Relaxed surfaces of Ga38As33 (P31m)

Miller indices refer to the conventional cell with roughly a = 13.8 Å, c = 9.8 Å. A slab's termination, or an adsorbate's site, needn't be the most stable one. Unless it was free, the lattice is the bulk crystal's, which may come from another functional.

A (10-10) slab (33 As and 38 Ga atoms, net moment 0.9 μB), relaxed in r2SCAN+rVV10 with the first 24 atoms held:
71
Lattice="9.737 0 0 0 13.7407 0 0 0 24.4753" pbc="T T F"
Ga 9.707 0.014 10.729
As 8.945 9.221 10.842
As 2.429 0.009 10.919
Ga 6.488 2.296 10.947
Ga 3.236 4.576 10.945
As 5.677 4.587 10.945
As 2.424 6.87 10.937
Ga 9.728 6.87 10.937
Ga 6.512 9.166 10.925
Ga 3.259 11.467 10.908
As 5.717 11.466 10.91
As 8.92 2.312 10.975
As 8.945 12.647 12.82
As 5.677 1.149 12.93
Ga 3.236 1.155 12.92
As 2.432 3.448 12.941
Ga 6.512 5.733 12.931
Ga 3.236 8.025 12.92
As 5.677 8.02 12.91
As 2.432 10.318 12.899
Ga 9.724 10.333 12.873
Ga 6.512 12.603 12.909
Ga 9.724 3.462 12.967
As 8.945 5.777 13.02
As 5.741 4.779 6.648
As 2.505 7.013 6.704
As 9.006 9.295 6.654
As 5.763 11.613 6.673
Ga 6.579 2.543 7.02
As 1.998 13.618 6.973
Ga 3.433 4.891 7.371
Ga 0.192 7.193 7.396
Ga 6.717 9.478 7.373
Ga 3.423 11.728 7.395
Ga 8.653 1.338 7.463
Ga 9.653 12.952 8.288
Ga 3.124 1.051 8.822
Ga 9.64 3.273 8.812
Ga 9.686 10.453 8.765
Ga 6.238 12.636 8.816
As 5.621 1.23 8.915
As 2.379 3.387 8.933
As 8.916 5.638 8.94
Ga 6.475 5.653 8.856
Ga 3.225 7.939 8.869
As 5.672 7.977 8.942
As 2.409 10.223 8.964
As 5.66 4.607 14.935
As 2.398 6.857 14.928
As 8.906 9.143 14.879
As 5.663 11.426 14.879
As 2.42 13.726 14.901
Ga 9.709 13.718 14.926
Ga 6.485 2.279 15.015
As 8.95 2.296 14.963
Ga 3.216 4.539 15.007
Ga 6.459 9.118 14.977
Ga 3.214 11.422 14.964
Ga 9.684 6.824 15.114
Ga 0.195 10.657 16.431
Ga 6.731 12.901 16.448
Ga 3.547 1.402 16.485
Ga 3.403 8.401 16.467
Ga 0.378 3.523 16.737
Ga 6.439 6.114 16.709
Ga 8.686 5.402 16.919
As 2.484 10.505 17.141
As 9.029 12.765 17.106
As 5.829 1.256 17.174
As 2.7 3.521 17.216
As 5.683 8.31 17.195

A (10-10) slab (33 As and 38 Ga atoms, net moment 0.8 μB), relaxed in r2SCAN+rVV10 with the first 24 atoms held:
71
Lattice="9.737 0 0 0 13.7407 0 0 0 24.0655" pbc="T T F"
Ga 9.116 6.083 10.319
Ga 9.707 3.608 10.822
Ga 9.707 10.119 10.846
Ga 3.236 1.14 10.93
As 5.677 1.134 10.939
As 2.429 3.446 10.921
Ga 6.54 5.742 10.91
Ga 3.205 7.983 10.881
As 5.68 8.013 10.933
As 2.429 10.285 10.937
As 8.945 12.483 10.933
Ga 6.512 12.582 10.939
Ga 9.707 6.884 12.714
As 8.945 2.351 12.827
As 2.424 0 12.921
Ga 9.728 0 12.921
Ga 6.512 2.296 12.909
Ga 3.259 4.597 12.893
As 5.717 4.595 12.895
As 2.429 6.879 12.903
Ga 6.488 9.166 12.932
Ga 3.236 11.446 12.93
As 5.677 11.457 12.93
As 8.92 9.183 12.96
As 5.384 8.183 6.607
As 5.785 1.257 6.693
As 2.637 3.556 6.671
As 2.181 10.297 6.863
As 8.917 12.435 6.868
Ga 3.484 1.416 7.366
Ga 6.511 6.241 7.354
Ga 6.635 12.881 7.422
Ga 0.408 3.705 7.467
Ga 3.151 8.223 7.504
Ga 8.836 5.726 7.803
Ga 9.64 10.309 7.771
Ga 6.367 9.041 8.708
As 8.916 2.202 8.931
Ga 6.457 2.258 8.854
Ga 3.172 4.58 8.885
As 5.629 4.59 8.936
Ga 3.149 11.36 8.862
Ga 9.676 13.621 8.888
As 2.397 13.696 8.936
As 5.61 11.362 8.963
As 2.043 6.765 9.055
Ga 8.779 8.41 9.227
As 8.919 5.721 14.748
As 5.675 1.136 14.902
As 2.433 3.424 14.878
Ga 9.715 3.42 14.916
As 5.647 7.993 14.904
As 2.411 10.289 14.925
As 8.907 12.614 14.937
Ga 3.228 1.116 14.978
Ga 6.484 5.695 14.967
Ga 3.199 7.973 14.986
Ga 9.704 10.297 15.02
Ga 6.462 12.565 14.999
Ga 0.206 7.172 16.388
Ga 0.243 0.37 16.491
Ga 6.729 2.634 16.469
Ga 3.475 4.909 16.463
Ga 6.708 9.479 16.482
Ga 3.469 11.776 16.497
As 9.05 2.504 17.112
As 5.79 4.748 17.138
As 2.495 7.002 17.143
As 2.551 0.168 17.157
As 9.014 9.27 17.156
As 5.779 11.597 17.167

A (10-10) slab (33 As and 38 Ga atoms), relaxed in RPBE with the first 24 atoms held:
71
Lattice="10.0419 0 0 0 14.1269 0 0 0 24.7596" pbc="T T F"
Ga 10.037 0.007 10.859
As 2.519 0.007 11.032
Ga 0.001 7.063 11.048
As 2.506 7.063 11.048
Ga 6.717 9.43 11.035
As 9.222 9.476 10.964
Ga 3.363 11.785 11.026
As 5.893 11.791 11.016
Ga 6.688 2.357 11.052
As 9.194 2.368 11.071
Ga 3.348 4.704 11.061
As 5.861 4.716 11.058
As 9.222 12.993 12.995
Ga 3.348 1.191 13.089
As 5.861 1.182 13.098
As 2.503 3.542 13.104
Ga 10.024 3.552 13.122
Ga 6.717 5.892 13.104
As 5.861 8.246 13.076
Ga 3.348 8.254 13.085
As 2.503 10.605 13.07
Ga 10.024 10.615 13.052
Ga 6.717 12.956 13.07
As 9.222 5.93 13.179
As 5.909 4.923 6.654
As 2.579 7.195 6.71
As 9.287 9.54 6.655
As 5.935 11.915 6.68
Ga 6.815 2.634 7.018
As 2.121 13.994 6.963
Ga 3.542 5.02 7.394
Ga 0.201 7.383 7.411
Ga 6.94 9.733 7.401
Ga 3.531 12.033 7.417
Ga 8.943 1.336 7.477
Ga 0.045 13.304 8.351
Ga 9.943 3.361 8.846
Ga 10.015 10.711 8.816
Ga 3.224 1.081 8.878
Ga 6.691 5.812 8.91
Ga 3.338 8.148 8.918
Ga 6.319 13.001 8.867
As 5.789 1.281 8.957
As 2.453 3.483 8.997
As 9.203 5.798 9.002
As 5.857 8.196 9.005
As 2.5 10.494 9.031
As 2.475 7.044 15.137
As 9.181 9.391 15.105
As 5.837 11.743 15.091
As 2.495 14.106 15.113
Ga 6.696 2.337 15.241
As 9.234 2.356 15.181
Ga 3.318 4.659 15.228
As 5.835 4.728 15.159
Ga 6.66 9.373 15.203
Ga 3.315 11.739 15.189
Ga 10.012 14.097 15.159
Ga 9.996 7.01 15.328
Ga 3.657 1.434 16.735
Ga 3.504 8.626 16.718
Ga 0.201 10.945 16.688
Ga 6.943 13.256 16.699
Ga 0.391 3.609 17.007
Ga 6.639 6.281 16.972
Ga 8.971 5.564 17.195
As 6.001 1.275 17.439
As 2.555 10.783 17.407
As 9.302 13.104 17.38
As 2.777 3.604 17.487
As 5.846 8.529 17.467

A (10-10) slab with H added as an adsorbate (33 As, 38 Ga and 1 H atoms), relaxed in RPBE with the first 48 atoms held:
72
Lattice="10.0419 0 0 0 14.1269 0 0 0 24.7596" pbc="T T F"
As 2.777 3.604 6.022
As 5.846 8.529 6.043
As 6.001 1.275 6.07
As 2.555 10.783 6.103
As 9.302 13.104 6.13
Ga 8.971 5.564 6.315
Ga 0.391 3.609 6.503
Ga 6.639 6.281 6.538
Ga 3.657 1.434 6.775
Ga 3.504 8.626 6.791
Ga 0.201 10.946 6.821
Ga 6.943 13.256 6.811
Ga 9.995 7.01 8.181
Ga 6.696 2.337 8.268
As 9.234 2.356 8.328
Ga 3.318 4.659 8.281
Ga 6.66 9.373 8.307
Ga 3.315 11.739 8.32
As 5.835 4.728 8.351
As 2.475 7.044 8.373
As 9.181 9.391 8.405
As 5.837 11.743 8.419
As 2.495 14.106 8.396
Ga 10.012 14.097 8.35
As 9.222 5.93 10.33
Ga 3.348 1.191 10.42
As 5.861 1.182 10.411
As 2.503 3.542 10.405
Ga 10.024 3.552 10.388
Ga 6.717 5.892 10.406
As 5.861 8.246 10.434
Ga 3.348 8.254 10.425
As 2.503 10.605 10.44
Ga 6.717 12.956 10.439
Ga 10.024 10.615 10.458
As 9.222 12.993 10.515
As 9.194 2.368 12.439
Ga 3.348 4.704 12.449
As 2.519 0.007 12.478
Ga 6.688 2.357 12.457
As 5.861 4.716 12.452
Ga 0.001 7.063 12.462
As 2.506 7.063 12.462
Ga 6.717 9.43 12.475
As 9.222 9.476 12.546
Ga 3.363 11.785 12.484
As 5.893 11.791 12.493
Ga 10.037 0.007 12.651
As 2.418 3.48 14.5
As 9.18 5.765 14.484
As 5.829 8.192 14.493
As 2.5 10.498 14.51
Ga 3.266 1.101 14.604
As 5.816 1.302 14.571
Ga 6.67 5.813 14.596
Ga 3.31 8.137 14.601
Ga 6.259 13.007 14.648
Ga 9.89 3.326 14.683
Ga 0.007 10.383 14.788
H 9.519 11.975 15.146
Ga 0.081 13.658 15.135
Ga 3.493 5.016 16.099
Ga 0.155 7.266 16.134
Ga 6.895 9.684 16.138
Ga 3.521 12.059 16.115
Ga 8.834 1.435 16.225
Ga 6.743 2.72 16.546
As 2.17 14.051 16.547
As 2.538 7.175 16.809
As 5.928 11.896 16.834
As 5.845 4.987 16.859
As 9.226 9.382 16.95

A (10-10) slab with H added as an adsorbate (33 As, 38 Ga and 1 H atoms), relaxed in RPBE with the first 48 atoms held:
72
Lattice="10.0419 0 0 0 14.1269 0 0 0 24.7596" pbc="T T F"
As 2.777 3.604 6.022
As 5.846 8.529 6.043
As 6.001 1.275 6.07
As 2.555 10.783 6.103
As 9.302 13.104 6.13
Ga 8.971 5.564 6.315
Ga 0.391 3.609 6.503
Ga 6.639 6.281 6.538
Ga 3.657 1.434 6.775
Ga 3.504 8.626 6.791
Ga 0.201 10.946 6.821
Ga 6.943 13.256 6.811
Ga 9.995 7.01 8.181
Ga 6.696 2.337 8.268
As 9.234 2.356 8.328
Ga 3.318 4.659 8.281
Ga 6.66 9.373 8.307
Ga 3.315 11.739 8.32
As 5.835 4.728 8.351
As 2.475 7.044 8.373
As 9.181 9.391 8.405
As 5.837 11.743 8.419
As 2.495 14.106 8.396
Ga 10.012 14.097 8.35
As 9.222 5.93 10.33
Ga 3.348 1.191 10.42
As 5.861 1.182 10.411
As 2.503 3.542 10.405
Ga 10.024 3.552 10.388
Ga 6.717 5.892 10.406
As 5.861 8.246 10.434
Ga 3.348 8.254 10.425
As 2.503 10.605 10.44
Ga 6.717 12.956 10.439
Ga 10.024 10.615 10.458
As 9.222 12.993 10.515
As 9.194 2.368 12.439
Ga 3.348 4.704 12.449
As 2.519 0.007 12.478
Ga 6.688 2.357 12.457
As 5.861 4.716 12.452
Ga 0.001 7.063 12.462
As 2.506 7.063 12.462
Ga 6.717 9.43 12.475
As 9.222 9.476 12.546
Ga 3.363 11.785 12.484
As 5.893 11.791 12.493
Ga 10.037 0.007 12.651
As 2.415 3.448 14.482
As 9.208 5.797 14.529
Ga 6.723 5.891 14.496
As 5.835 8.224 14.516
As 2.459 10.477 14.481
Ga 3.28 1.051 14.628
As 5.848 1.305 14.621
Ga 9.908 3.357 14.649
Ga 3.318 8.158 14.584
Ga 6.329 13.013 14.646
Ga 9.951 10.637 14.757
Ga 0.015 13.137 14.981
Ga 9.079 1.163 15.909
Ga 3.291 5.073 16.083
Ga 3.476 12.027 16.09
Ga 0.122 7.384 16.162
Ga 6.89 9.749 16.153
As 5.723 4.607 16.468
As 2.031 13.987 16.465
As 2.519 7.247 16.833
As 5.873 11.93 16.842
Ga 6.902 2.281 16.892
As 9.217 9.497 16.939
H 6.074 5.546 17.627

A (10-10) slab with H added as an adsorbate (33 As, 38 Ga and 1 H atoms), relaxed in RPBE with the first 48 atoms held:
72
Lattice="10.0419 0 0 0 14.1269 0 0 0 24.7596" pbc="T T F"
As 2.777 3.604 6.022
As 5.846 8.529 6.043
As 6.001 1.275 6.07
As 2.555 10.783 6.103
As 9.302 13.104 6.13
Ga 8.971 5.564 6.315
Ga 0.391 3.609 6.503
Ga 6.639 6.281 6.538
Ga 3.657 1.434 6.775
Ga 3.504 8.626 6.791
Ga 0.201 10.946 6.821
Ga 6.943 13.256 6.811
Ga 9.995 7.01 8.181
Ga 6.696 2.337 8.268
As 9.234 2.356 8.328
Ga 3.318 4.659 8.281
Ga 6.66 9.373 8.307
Ga 3.315 11.739 8.32
As 5.835 4.728 8.351
As 2.475 7.044 8.373
As 9.181 9.391 8.405
As 5.837 11.743 8.419
As 2.495 14.106 8.396
Ga 10.012 14.097 8.35
As 9.222 5.93 10.33
Ga 3.348 1.191 10.42
As 5.861 1.182 10.411
As 2.503 3.542 10.405
Ga 10.024 3.552 10.388
Ga 6.717 5.892 10.406
As 5.861 8.246 10.434
Ga 3.348 8.254 10.425
As 2.503 10.605 10.44
Ga 6.717 12.956 10.439
Ga 10.024 10.615 10.458
As 9.222 12.993 10.515
As 9.194 2.368 12.439
Ga 3.348 4.704 12.449
As 2.519 0.007 12.478
Ga 6.688 2.357 12.457
As 5.861 4.716 12.452
Ga 0.001 7.063 12.462
As 2.506 7.063 12.462
Ga 6.717 9.43 12.475
As 9.222 9.476 12.546
Ga 3.363 11.785 12.484
As 5.893 11.791 12.493
Ga 10.037 0.007 12.651
As 2.411 10.47 14.449
Ga 3.286 1.181 14.523
As 2.422 3.521 14.528
As 9.182 5.781 14.508
As 5.831 8.196 14.5
As 5.824 1.266 14.576
Ga 6.67 5.809 14.601
Ga 3.31 8.143 14.59
Ga 9.903 3.34 14.656
Ga 6.379 12.969 14.684
Ga 9.887 10.677 14.775
Ga 9.637 13.239 14.972
Ga 8.848 1.335 16.054
Ga 3.528 5.047 16.131
Ga 0.154 7.331 16.134
Ga 3.562 11.813 16.117
As 2.013 13.794 16.122
Ga 6.905 9.668 16.164
Ga 6.756 2.621 16.595
As 2.545 7.206 16.806
As 5.886 4.935 16.866
As 9.236 9.45 16.93
As 5.898 11.864 16.891
H 2.052 0.336 17.502

A (10-10) slab (33 As and 38 Ga atoms), relaxed in RPBE with the first 48 atoms held:
71
Lattice="10.0419 0 0 0 14.1269 0 0 0 24.7596" pbc="T T F"
As 2.777 3.604 6.022
As 5.846 8.529 6.043
As 6.001 1.275 6.07
As 2.555 10.783 6.103
As 9.302 13.104 6.13
Ga 8.971 5.564 6.315
Ga 0.391 3.609 6.503
Ga 6.639 6.281 6.538
Ga 3.657 1.434 6.775
Ga 3.504 8.626 6.791
Ga 0.201 10.946 6.821
Ga 6.943 13.256 6.811
Ga 9.995 7.01 8.181
Ga 6.696 2.337 8.268
As 9.234 2.356 8.328
Ga 3.318 4.659 8.281
Ga 6.66 9.373 8.307
Ga 3.315 11.739 8.32
As 5.835 4.728 8.351
As 2.475 7.044 8.373
As 9.181 9.391 8.405
As 5.837 11.743 8.419
As 2.495 14.106 8.396
Ga 10.012 14.097 8.35
As 9.222 5.93 10.33
Ga 3.348 1.191 10.42
As 5.861 1.182 10.411
As 2.503 3.542 10.405
Ga 10.024 3.552 10.388
Ga 6.717 5.892 10.406
As 5.861 8.246 10.434
Ga 3.348 8.254 10.425
As 2.503 10.605 10.44
Ga 6.717 12.956 10.439
Ga 10.024 10.615 10.458
As 9.222 12.993 10.515
As 9.194 2.368 12.439
Ga 3.348 4.704 12.449
As 2.519 0.007 12.478
Ga 6.688 2.357 12.457
As 5.861 4.716 12.452
Ga 0.001 7.063 12.462
As 2.506 7.063 12.462
Ga 6.717 9.43 12.475
As 9.222 9.476 12.546
Ga 3.363 11.785 12.484
As 5.893 11.791 12.493
Ga 10.037 0.007 12.651
As 2.455 3.482 14.513
As 9.2 5.799 14.507
As 5.858 8.196 14.505
As 2.502 10.493 14.48
Ga 3.227 1.08 14.631
As 5.792 1.283 14.553
Ga 6.689 5.811 14.6
Ga 3.339 8.148 14.591
Ga 6.314 13.003 14.643
Ga 9.943 3.366 14.661
Ga 10.017 10.709 14.696
Ga 0.038 13.299 15.156
Ga 8.951 1.339 16.027
Ga 3.545 5.018 16.115
Ga 0.202 7.381 16.099
Ga 6.943 9.735 16.107
Ga 3.536 12.035 16.088
Ga 6.821 2.629 16.501
As 2.119 13.991 16.541
As 2.581 7.192 16.799
As 5.938 11.916 16.831
As 5.912 4.923 16.858
As 9.288 9.536 16.855
